Relaxed structures: ScNiAlN

Films of ScNiAlN were cut with (100) or (101) faces. Each has the bulk's composition, and bare surfaces. Indices refer to the conventional cell of the ordered crystal (P4/nmm). The in-plane lattice was held at the bulk's, and all atoms relaxed.

The (101) surface of ScNiAlN (P4/nmm), 9.4 Å film, relaxed in r2SCAN:
24
Lattice="9.7478 0 0 0 3.3451 0 0 0 21.4992" pbc="T T F"
Ni 8.969 0 6.639
Sc 2.999 0 6.829
Al 0.677 1.673 7.16
N 4.839 0 7.549
Al 6.681 0 7.504
N 2.41 1.673 8.095
Ni 8.191 1.673 8.132
Sc 4.485 1.673 8.925
Sc 1.74 0 9.614
Ni 7.443 0 9.86
Al 9.022 1.673 10.293
N 3.696 0 10.502
N 1.046 1.673 10.998
Al 5.468 0 11.206
Ni 7.047 1.673 11.639
Sc 3.002 1.673 11.885
Sc 0.257 0 12.575
N 2.332 0 13.404
Ni 6.299 0 13.367
Al 7.809 1.673 13.996
N 9.651 1.673 13.951
Al 4.065 0 14.339
Sc 1.743 1.673 14.671
Ni 5.521 1.673 14.86

The (101) surface of ScNiAlN (P4/nmm), 9.4 Å film, relaxed in PBEsol:
24
Lattice="9.8049 0 0 0 3.3122 0 0 0 21.4992" pbc="T T F"
Ni 8.98 0 6.65
Sc 2.988 0 6.863
Al 0.642 1.656 7.227
N 4.826 0 7.548
Al 6.67 0 7.518
N 2.401 1.656 8.12
Ni 8.202 1.656 8.143
Sc 4.454 1.656 8.948
Sc 1.761 0 9.629
Ni 7.462 0 9.857
Al 9.084 1.656 10.29
N 3.719 0 10.486
N 1.051 1.656 11.014
Al 5.49 0 11.209
Ni 7.112 1.656 11.642
Sc 3.009 1.656 11.87
Sc 0.316 0 12.551
N 2.369 0 13.379
Ni 6.373 0 13.356
Al 7.904 1.656 13.982
N 9.749 1.656 13.951
Al 4.127 0 14.272
Sc 1.782 1.656 14.636
Ni 5.594 1.656 14.849
